Relaxed structures: Pnma SrZrO3(001) on F-43m CdTe(110)

2 cells of SrZrO3(001) on 3 of CdTe(110), with [010] along [1-1-2]; the film is strained by −2.5% and −3.0% in the plane and +2.2% along its normal. The learned potential PET-MAD placed the film on the substrate, for up to three pairs of terminations. DFT then relaxed up to 6 Å on each side of the interface, with the rest of the substrate held and the rest of the film rigid, and the same atoms of each slab alone.

The interface (30 Cd, 84 O, 28 Sr, 30 Te and 28 Zr atoms), relaxed in r2SCAN+rVV10:
200
Lattice="4.6152 6.5269 0 -9.2304 6.5269 0 0 0 56" pbc="T T F"
Te -4.618 5.041 6.672
Te -0.002 5.041 6.672
Te -4.618 11.568 6.672
Cd -2.311 3.733 7.479
Cd 2.304 3.733 7.479
Cd -2.311 10.26 7.479
Cd -4.616 6.459 9.092
Cd -0.001 6.459 9.092
Cd -4.616 12.986 9.092
Te -6.926 8.105 9.221
Te -2.31 8.105 9.221
Te 2.305 8.106 9.221
Cd -2.308 3.264 11.483
Cd 2.308 3.264 11.483
Te -4.615 4.895 11.483
Te 0 4.895 11.483
Cd -2.308 9.79 11.483
Te -4.615 11.422 11.483
Cd 0 0 13.791
Te -2.308 1.632 13.791
Cd -4.615 6.527 13.791
Cd 0 6.527 13.791
Te -6.923 8.159 13.791
Te -2.308 8.159 13.791
Cd -2.308 3.264 16.098
Cd 2.308 3.264 16.098
Te -4.615 4.895 16.098
Te 0 4.895 16.098
Cd -2.308 9.79 16.098
Te -4.615 11.422 16.098
Cd 0 0 18.406
Te -2.308 1.632 18.406
Cd -4.615 6.527 18.406
Cd 0 6.527 18.406
Te -6.923 8.159 18.406
Te -2.308 8.159 18.406
Cd -2.308 3.264 20.713
Cd 2.308 3.263 20.713
Te -4.615 4.895 20.713
Te 0 4.895 20.713
Cd -2.308 9.79 20.713
Te -4.615 11.422 20.713
Cd 0 0 23.021
Te -2.308 1.632 23.021
Cd -4.615 6.527 23.021
Cd 0 6.527 23.021
Te -6.923 8.159 23.021
Te -2.308 8.159 23.021
Cd -2.2 9.989 25.086
Te -4.682 11.285 25.167
Te -4.461 4.926 25.322
Cd -2.228 3.179 25.39
Cd 2.179 3.205 25.393
Te -0.035 4.953 25.444
Cd -4.449 6.879 27.305
Cd -4.562 12.864 27.392
Cd -0.171 6.917 27.542
Te -2.349 8.661 27.48
Te 2.417 8.022 27.686
Te -6.956 8.081 27.697
O -4.73 12.093 29.448
O -4.149 6.519 29.518
O 0.344 3.356 29.574
O -0.227 8.952 29.746
O -0.13 6.211 29.868
O -4.652 9.397 30.232
Sr 2.421 4.348 30.34
Zr -5.516 7.614 30.52
Sr 0.041 1.206 30.583
Zr -0.867 4.414 30.598
Sr -2.198 7.687 30.606
Zr 1.081 7.839 30.573
Zr -3.512 11.014 30.614
Sr -4.525 4.485 30.697
O -6.731 5.972 30.812
O -2.235 2.898 30.965
O 2.381 6.498 31.741
O -6.812 8.671 31.949
O -2.254 9.821 31.859
O -2.066 5.568 32.07
O 0.31 4.124 32.158
O -4.434 7.246 32.164
O -4.424 11.527 32.295
O 0.145 8.155 32.363
O 0.013 1.246 33.069
O -4.489 4.435 33.116
Sr -2.331 2.909 33.529
Zr 1.22 2.851 33.521
Zr 3.479 6.126 33.494
Sr -6.929 6.178 33.493
Sr -4.518 9.352 33.529
Zr -1.106 9.379 33.544
Zr -3.402 6.122 33.565
Sr 0.088 6.079 33.584
O 2.462 4.417 33.989
O -2.281 7.773 34.038
O 2.347 7.257 34.788
O -2.226 10.571 34.809
O -0.255 3.49 34.873
O -4.902 6.717 34.894
O -2.593 5.132 35.193
O -7.208 8.395 35.193
O 0.095 8.943 35.198
O -4.52 12.207 35.198
O -0.024 6.173 36.004
O -4.639 9.437 36.004
Sr -0.051 1.299 36.469
Sr 2.48 4.402 36.504
Zr -1.095 4.482 36.486
Sr -4.666 4.562 36.469
Zr -5.71 7.746 36.486
Sr -2.135 7.665 36.504
Zr 1.214 7.745 36.486
Zr -3.401 11.008 36.486
O -2.166 2.792 36.966
O -6.782 6.055 36.966
O 0.405 3.834 37.781
O 2.331 6.547 37.776
O -4.211 7.098 37.781
O -2.284 9.81 37.776
O -1.903 5.462 38.146
O -6.519 8.726 38.146
O 0.026 8.181 38.151
O -4.589 11.444 38.151
O 0.142 1.159 38.959
O -4.474 4.423 38.959
Zr 1.213 2.85 39.44
Sr 0.17 6.034 39.42
Zr -3.402 6.114 39.44
Zr 3.522 6.114 39.44
Sr -4.445 9.298 39.42
Zr -1.094 9.377 39.44
Sr -2.358 2.931 39.457
Sr -6.974 6.194 39.457
O 2.288 4.538 39.921
O -2.327 7.802 39.921
O -0.283 3.502 40.733
O -4.898 6.766 40.733
O 2.403 7.31 40.729
O -2.212 10.573 40.729
O -2.593 5.132 41.1
O -7.208 8.395 41.1
O 0.095 8.943 41.105
O -4.52 12.207 41.105
O -0.024 6.173 41.911
O -4.639 9.437 41.911
Sr -0.051 1.299 42.376
Sr 2.48 4.402 42.411
Zr -1.095 4.482 42.393
Sr -4.666 4.562 42.376
Zr -5.71 7.746 42.393
Sr -2.135 7.665 42.411
Zr 1.214 7.745 42.392
Zr -3.401 11.008 42.392
O -2.166 2.792 42.872
O -6.782 6.055 42.872
O 0.405 3.834 43.688
O 2.331 6.547 43.682
O -4.211 7.098 43.688
O -2.284 9.81 43.682
O -1.903 5.462 44.053
O 0.026 8.181 44.057
O -6.519 8.726 44.053
O -4.589 11.444 44.057
O 0.057 1.216 44.86
O -4.559 4.479 44.86
Sr -2.271 2.916 45.323
Zr 1.193 2.862 45.348
Zr -3.422 6.125 45.348
Sr -6.886 6.179 45.323
Sr 0.14 6.055 45.385
Zr 3.56 6.095 45.358
Sr -4.475 9.318 45.385
Zr -1.055 9.359 45.358
O 2.328 4.51 45.805
O -2.287 7.774 45.805
O 2.268 7.295 46.526
O -2.347 10.558 46.526
O -2.451 4.932 46.737
O -7.066 8.196 46.737
O -0.095 3.482 46.864
O -4.71 6.745 46.864
O 0.049 8.929 47.075
O -4.566 12.193 47.075
O 0.001 6.161 48.143
O -4.614 9.424 48.143
Sr 2.382 4.506 48.27
Zr -1.371 4.612 48.341
Zr 1.409 7.685 48.272
Sr -2.233 7.769 48.27
Zr -5.986 7.876 48.341
Zr -3.206 10.948 48.272
Sr 0.013 1.307 48.41
Sr -4.602 4.571 48.41
O -2.167 2.823 48.837
O -6.782 6.086 48.837
O 2.683 6.601 49.261
O -1.932 9.865 49.261
O -2.643 5.678 49.352
O -7.258 8.941 49.352

The strained slab of Pnma SrZrO3(001) alone (84 O, 28 Sr and 28 Zr atoms), relaxed in r2SCAN+rVV10:
140
Lattice="4.6152 6.5269 0 -9.2304 6.5269 0 0 0 33.6" pbc="T T F"
O 0.453 3.281 6.907
O -4.162 6.544 6.908
O -0.266 8.883 6.962
O -4.881 12.147 6.962
O -0.009 6.128 7.389
O -4.624 9.391 7.388
Sr 2.411 4.399 7.832
Sr -2.204 7.662 7.832
Zr -0.824 4.352 7.895
Zr -5.439 7.616 7.895
Zr 1.01 7.807 7.942
Zr -3.605 11.071 7.942
Sr 0.049 1.186 7.971
Sr -4.566 4.449 7.971
O -2.211 2.814 8.077
O -6.826 6.078 8.077
O 2.368 6.566 9.166
O -2.247 9.829 9.166
O -2.105 5.491 9.36
O -6.72 8.755 9.36
O 0.22 4.021 9.531
O -4.396 7.284 9.531
O 0.14 8.19 9.685
O -4.475 11.453 9.685
O 0.109 1.175 10.428
O -4.507 4.438 10.428
Sr -2.319 2.907 10.842
Sr -6.934 6.17 10.842
Zr 1.231 2.834 10.893
Zr -3.385 6.098 10.893
Sr 0.092 6.065 10.906
Zr 3.485 6.125 10.876
Sr -4.523 9.329 10.906
Zr -1.13 9.389 10.876
O 2.376 4.472 11.366
O -2.239 7.735 11.366
O -0.275 3.449 12.231
O -4.89 6.712 12.231
O 2.382 7.297 12.15
O -2.233 10.56 12.15
O -2.59 5.121 12.543
O -7.205 8.385 12.543
O 0.099 8.933 12.548
O -4.517 12.196 12.548
O -0.02 6.163 13.353
O -4.635 9.426 13.353
Sr -0.047 1.288 13.818
Zr -1.091 4.472 13.835
Sr -4.662 4.552 13.818
Zr -5.706 7.735 13.835
Zr 1.218 7.734 13.835
Zr -3.397 10.998 13.835
Sr 2.484 4.391 13.854
Sr -2.132 7.655 13.854
O -2.163 2.781 14.315
O -6.778 6.045 14.315
O 0.408 3.824 15.13
O 2.335 6.537 15.125
O -4.207 7.087 15.13
O -2.281 9.8 15.125
O -1.9 5.452 15.496
O 0.029 8.171 15.5
O -6.515 8.715 15.496
O -4.586 11.434 15.5
O 0.145 1.149 16.308
O -4.47 4.412 16.308
Zr 1.217 2.84 16.789
Sr -2.355 2.921 16.806
Sr 0.174 6.024 16.77
Zr -3.398 6.103 16.789
Zr 3.525 6.103 16.79
Sr -6.97 6.184 16.806
Sr -4.441 9.287 16.77
Zr -1.09 9.367 16.79
O 2.291 4.528 17.27
O -2.324 7.791 17.27
O -0.279 3.492 18.083
O -4.894 6.756 18.083
O 2.406 7.299 18.078
O -2.209 10.563 18.078
O -2.59 5.121 18.449
O -7.205 8.385 18.449
O 0.099 8.933 18.454
O -4.517 12.196 18.454
O -0.02 6.163 19.26
O -4.635 9.426 19.26
Sr -0.047 1.288 19.725
Zr -1.091 4.472 19.742
Sr -4.662 4.552 19.725
Zr -5.706 7.735 19.742
Zr 1.218 7.734 19.742
Zr -3.397 10.998 19.742
Sr 2.484 4.391 19.76
Sr -2.132 7.655 19.76
O -2.163 2.781 20.222
O -6.778 6.045 20.222
O 0.408 3.824 21.037
O 2.335 6.537 21.032
O -4.207 7.087 21.037
O -2.281 9.8 21.032
O -1.9 5.452 21.403
O 0.029 8.171 21.407
O -6.515 8.715 21.403
O -4.586 11.434 21.407
O 0.06 1.205 22.21
O -4.555 4.469 22.21
Sr -2.267 2.905 22.673
Zr 1.197 2.851 22.697
Sr 0.143 6.045 22.734
Zr -3.419 6.115 22.697
Zr 3.564 6.085 22.708
Sr -6.883 6.169 22.673
Sr -4.472 9.308 22.734
Zr -1.051 9.348 22.708
O 2.331 4.5 23.154
O -2.284 7.763 23.154
O 2.271 7.285 23.875
O -2.344 10.548 23.875
O -2.447 4.922 24.087
O -7.063 8.185 24.087
O -0.091 3.471 24.214
O -4.706 6.735 24.214
O 0.052 8.919 24.425
O -4.563 12.183 24.425
O 0.005 6.15 25.493
O -4.61 9.414 25.493
Sr 2.386 4.495 25.619
Zr 1.413 7.674 25.621
Sr -2.229 7.759 25.619
Zr -3.202 10.938 25.621
Zr -1.367 4.602 25.691
Zr -5.982 7.865 25.691
Sr 0.017 1.297 25.76
Sr -4.599 4.56 25.76
O -2.163 2.812 26.186
O -6.779 6.076 26.186
O 2.687 6.591 26.61
O -1.928 9.854 26.61
O -2.639 5.667 26.702
O -7.255 8.931 26.702

The interface (30 Cd, 84 O, 28 Sr, 30 Te and 28 Zr atoms), relaxed in r2SCAN+rVV10:
200
Lattice="4.6152 6.5269 0 -9.2304 6.5269 0 0 0 56" pbc="T T F"
Te -4.618 5.041 6.675
Te -0.002 5.041 6.675
Te -4.618 11.568 6.675
Cd -2.311 3.733 7.482
Cd 2.304 3.733 7.482
Cd -2.311 10.26 7.482
Cd -4.616 6.459 9.095
Cd -0.001 6.459 9.095
Cd -4.616 12.986 9.095
Te -6.926 8.105 9.224
Te -2.31 8.105 9.224
Te 2.305 8.106 9.224
Cd -2.308 3.264 11.486
Cd 2.308 3.264 11.486
Te -4.615 4.895 11.486
Te 0 4.895 11.486
Cd -2.308 9.79 11.486
Te -4.615 11.422 11.486
Cd 0 0 13.794
Te -2.308 1.632 13.794
Cd -4.615 6.527 13.794
Cd 0 6.527 13.794
Te -6.923 8.159 13.794
Te -2.308 8.159 13.794
Cd -2.308 3.264 16.101
Cd 2.308 3.264 16.101
Te -4.615 4.895 16.101
Te 0 4.895 16.101
Cd -2.308 9.79 16.101
Te -4.615 11.422 16.101
Cd 0 0 18.409
Te -2.308 1.632 18.409
Cd -4.615 6.527 18.409
Cd 0 6.527 18.409
Te -6.923 8.159 18.409
Te -2.308 8.159 18.409
Cd -2.308 3.264 20.716
Cd 2.308 3.263 20.716
Te -4.615 4.895 20.716
Te 0 4.895 20.716
Cd -2.308 9.79 20.716
Te -4.615 11.422 20.716
Cd 0 0 23.024
Te -2.308 1.632 23.024
Cd -4.615 6.527 23.024
Cd 0 6.527 23.024
Te -6.923 8.159 23.024
Te -2.308 8.159 23.024
Cd -2.457 10.062 25.058
Cd -2.207 3.335 25.241
Te -4.579 4.806 25.197
Te -4.843 11.487 25.354
Te 0.099 4.923 25.493
Cd -6.91 9.53 25.551
Te -2.526 8.551 27.333
Cd -4.175 6.375 27.432
Cd -0.258 7.038 27.397
Cd -0.256 0.237 27.518
Te -2.494 1.998 27.73
Te -6.76 7.622 27.663
O -3.397 6.103 29.547
O 3.755 6.291 29.597
O 1.115 3.154 29.885
O -0.437 6.737 29.941
O -0.974 9.749 29.862
O -5.068 9.988 30.23
Sr 1.599 5.39 30.466
Sr -3.052 8.546 30.564
Zr -6.624 8.713 30.632
Sr -0.799 2.017 30.69
Sr -5.424 5.419 30.718
Zr -1.911 5.409 30.684
Zr 0.341 8.642 30.66
Zr -4.271 11.791 30.789
O -2.809 3.572 30.974
O -7.538 6.835 30.954
O 1.671 7.39 31.947
O -0.381 4.657 32.008
O -5.038 7.761 31.967
O -2.918 10.665 31.97
O -2.562 6.351 32.27
O 3.951 5.646 32.413
O -0.584 8.886 32.438
O -7.171 9.421 32.471
O -0.549 1.928 33.144
O -5.062 5.131 33.132
Sr -3.024 3.673 33.601
Zr 0.504 3.651 33.602
Zr -4.141 6.908 33.606
Zr 2.779 6.915 33.631
Sr -7.666 7.003 33.611
Zr -1.781 10.152 33.625
Sr -0.538 6.791 33.655
Sr -5.146 10.045 33.661
O 1.577 5.327 34.125
O -3.027 8.577 34.09
O -0.987 4.262 34.937
O -5.599 7.534 34.92
O 1.709 8.102 34.922
O -2.885 11.365 34.915
O 1.32 2.653 35.286
O -3.295 5.916 35.286
O 4.009 6.464 35.291
O -0.607 9.728 35.291
O -0.725 6.958 36.097
O -5.341 10.221 36.097
Sr -0.752 2.083 36.562
Sr 1.778 5.186 36.597
Sr -5.367 5.346 36.562
Zr -1.796 5.266 36.579
Sr -2.837 8.45 36.597
Zr -6.412 8.53 36.579
Zr 0.513 8.529 36.579
Zr -4.102 11.793 36.579
O -2.868 3.576 37.059
O -7.483 6.84 37.059
O -0.297 4.619 37.874
O 1.629 7.331 37.868
O -4.912 7.882 37.874
O -2.986 10.595 37.868
O 2.01 2.983 38.239
O 3.939 5.702 38.243
O -2.605 6.247 38.239
O -0.676 8.966 38.243
O -0.56 1.944 39.052
O -5.175 5.207 39.052
Zr 0.512 3.635 39.533
Sr -3.06 3.715 39.55
Sr -0.531 6.818 39.513
Zr -4.104 6.898 39.533
Zr 2.82 6.898 39.533
Sr -7.675 6.979 39.55
Sr -5.147 10.082 39.513
Zr -1.795 10.161 39.533
O 1.586 5.323 40.013
O -3.029 8.586 40.013
O -0.984 4.287 40.826
O -5.599 7.55 40.826
O 1.701 8.094 40.822
O -2.914 11.358 40.822
O 1.32 2.653 41.193
O -3.295 5.916 41.193
O 4.009 6.464 41.198
O -0.607 9.728 41.198
O -0.725 6.958 42.004
O -5.341 10.221 42.004
Sr -0.752 2.083 42.468
Sr 1.778 5.186 42.504
Sr -5.367 5.346 42.468
Zr -1.796 5.266 42.486
Sr -2.837 8.45 42.504
Zr -6.412 8.53 42.486
Zr 0.513 8.529 42.485
Zr -4.102 11.793 42.485
O -2.868 3.576 42.965
O -7.483 6.84 42.965
O -0.297 4.619 43.78
O 1.629 7.331 43.775
O -4.912 7.882 43.78
O -2.986 10.595 43.775
O 2.01 2.983 44.146
O -2.605 6.247 44.146
O 3.939 5.702 44.15
O -0.676 8.966 44.15
O -0.572 1.955 44.988
O -5.187 5.218 44.988
Sr -3.062 3.717 45.408
Sr -7.677 6.981 45.408
Zr 0.542 3.624 45.457
Sr -0.547 6.831 45.456
Zr -4.073 6.888 45.457
Zr 2.842 6.876 45.456
Sr -5.162 10.095 45.456
Zr -1.774 10.139 45.456
O 1.509 5.378 45.928
O -3.106 8.641 45.928
O 1.621 8.12 46.649
O -2.994 11.384 46.649
O -1.037 4.353 46.654
O -5.653 7.617 46.654
O 1.42 2.74 47.091
O -3.196 6.004 47.091
O 3.964 6.345 47.094
O -0.651 9.609 47.094
Zr -1.645 5.088 48.393
Sr 1.787 5.187 48.395
O -0.793 7.009 48.406
Zr -6.26 8.351 48.393
Sr -2.829 8.451 48.395
Zr 0.733 8.453 48.391
O -5.409 10.272 48.406
Zr -3.882 11.717 48.391
Sr -0.542 1.937 48.507
Sr -5.157 5.201 48.507
O -3.167 3.792 48.935
O -7.783 7.055 48.935
O -0.206 4.206 49.328
O 2.046 7.392 49.326
O -4.821 7.469 49.328
O -2.57 10.656 49.326

The strained slab of Pnma SrZrO3(001) alone (84 O, 28 Sr and 28 Zr atoms), relaxed in r2SCAN+rVV10:
140
Lattice="4.6152 6.5269 0 -9.2304 6.5269 0 0 0 33.6" pbc="T T F"
O 1.222 3.086 7.008
O -3.392 6.349 7.008
O 3.579 6.417 7.008
O -1.037 9.68 7.008
O -0.421 6.747 7.388
O -5.037 10.01 7.391
Sr 1.555 5.35 7.838
Sr -3.06 8.612 7.842
Sr -0.778 2.103 7.928
O -2.819 3.547 7.921
Sr -5.392 5.366 7.927
Zr -1.955 5.465 7.934
O -7.433 6.81 7.916
Zr 0.276 8.62 7.935
Zr -6.571 8.727 7.934
Zr -4.338 11.884 7.935
O -0.426 4.539 9.258
O 1.658 7.486 9.257
O -5.043 7.801 9.258
O -2.955 10.751 9.257
O 2.058 2.95 9.671
O 3.986 5.676 9.672
O -2.556 6.218 9.67
O -0.633 8.936 9.671
O -0.476 1.89 10.387
O -5.087 5.151 10.386
Zr 0.479 3.648 10.882
Sr -3.036 3.702 10.86
Sr -0.527 6.822 10.916
Zr -4.136 6.911 10.882
Zr 2.8 6.93 10.883
Sr -7.653 6.966 10.861
Sr -5.143 10.085 10.916
Zr -1.815 10.194 10.883
O 1.58 5.331 11.345
O -3.037 8.596 11.345
O -0.997 4.262 12.196
O -5.613 7.525 12.196
O 1.725 8.12 12.192
O -2.89 11.384 12.192
O 1.315 2.66 12.552
O -3.301 5.924 12.552
O 4.003 6.472 12.557
O -0.612 9.735 12.557
O -0.731 6.965 13.363
O -5.346 10.229 13.363
Sr -0.758 2.091 13.828
Zr -1.802 5.274 13.845
Sr -5.373 5.354 13.828
Zr -6.417 8.538 13.845
Zr 0.507 8.537 13.845
Zr -4.108 11.8 13.845
Sr 1.773 5.194 13.863
Sr -2.843 8.457 13.863
O -2.874 3.584 14.325
O -7.489 6.847 14.325
O -0.303 4.626 15.14
O 1.624 7.339 15.135
O -4.918 7.89 15.14
O -2.992 10.602 15.135
O 2.005 2.991 15.505
O 3.934 5.71 15.51
O -2.611 6.254 15.505
O -0.682 8.973 15.51
O -0.566 1.951 16.318
O -5.181 5.215 16.318
Zr 0.506 3.642 16.799
Sr -3.066 3.723 16.816
Sr -0.537 6.826 16.779
Zr -4.109 6.906 16.799
Zr 2.814 6.905 16.799
Sr -7.681 6.986 16.816
Sr -5.152 10.089 16.779
Zr -1.801 10.169 16.799
O 1.58 5.33 17.279
O -3.035 8.594 17.279
O -0.99 4.294 18.092
O -5.605 7.558 18.092
O 1.695 8.102 18.088
O -2.92 11.365 18.088
O 1.315 2.66 18.459
O -3.301 5.924 18.459
O 4.003 6.472 18.464
O -0.612 9.735 18.464
O -0.731 6.965 19.27
O -5.346 10.229 19.27
Sr -0.758 2.091 19.735
Sr -5.373 5.354 19.735
Sr 1.773 5.194 19.77
Zr -1.802 5.274 19.752
Zr -6.417 8.538 19.752
Sr -2.843 8.457 19.77
Zr 0.507 8.537 19.752
Zr -4.108 11.8 19.752
O -2.874 3.584 20.232
O -7.489 6.847 20.232
O -0.303 4.626 21.047
O 1.624 7.339 21.041
O -4.918 7.89 21.047
O -2.992 10.602 21.041
O 2.005 2.991 21.412
O 3.934 5.71 21.416
O -2.611 6.254 21.412
O -0.682 8.973 21.416
O -0.577 1.962 22.254
O -5.193 5.226 22.254
Zr 0.536 3.632 22.723
Sr -3.067 3.725 22.674
Sr -0.552 6.839 22.723
Zr -4.079 6.895 22.723
Zr 2.836 6.883 22.722
Sr -7.683 6.988 22.674
Sr -5.168 10.102 22.723
Zr -1.779 10.147 22.722
O 1.504 5.385 23.194
O -3.112 8.649 23.194
O -1.043 4.361 23.92
O -5.658 7.624 23.92
O 1.616 8.128 23.915
O -3 11.391 23.915
O 1.414 2.748 24.357
O -3.201 6.011 24.357
O 3.958 6.353 24.36
O -0.657 9.616 24.36
Zr -1.651 5.095 25.659
Sr 1.781 5.195 25.662
O -0.799 7.016 25.672
Zr -6.266 8.359 25.659
Sr -2.834 8.458 25.662
Zr 0.727 8.461 25.657
O -5.414 10.279 25.672
Zr -3.888 11.724 25.657
Sr -0.548 1.945 25.773
Sr -5.163 5.208 25.773
O -3.173 3.799 26.201
O -7.788 7.063 26.201
O -0.212 4.213 26.594
O 2.04 7.4 26.592
O -4.827 7.477 26.594
O -2.575 10.663 26.592
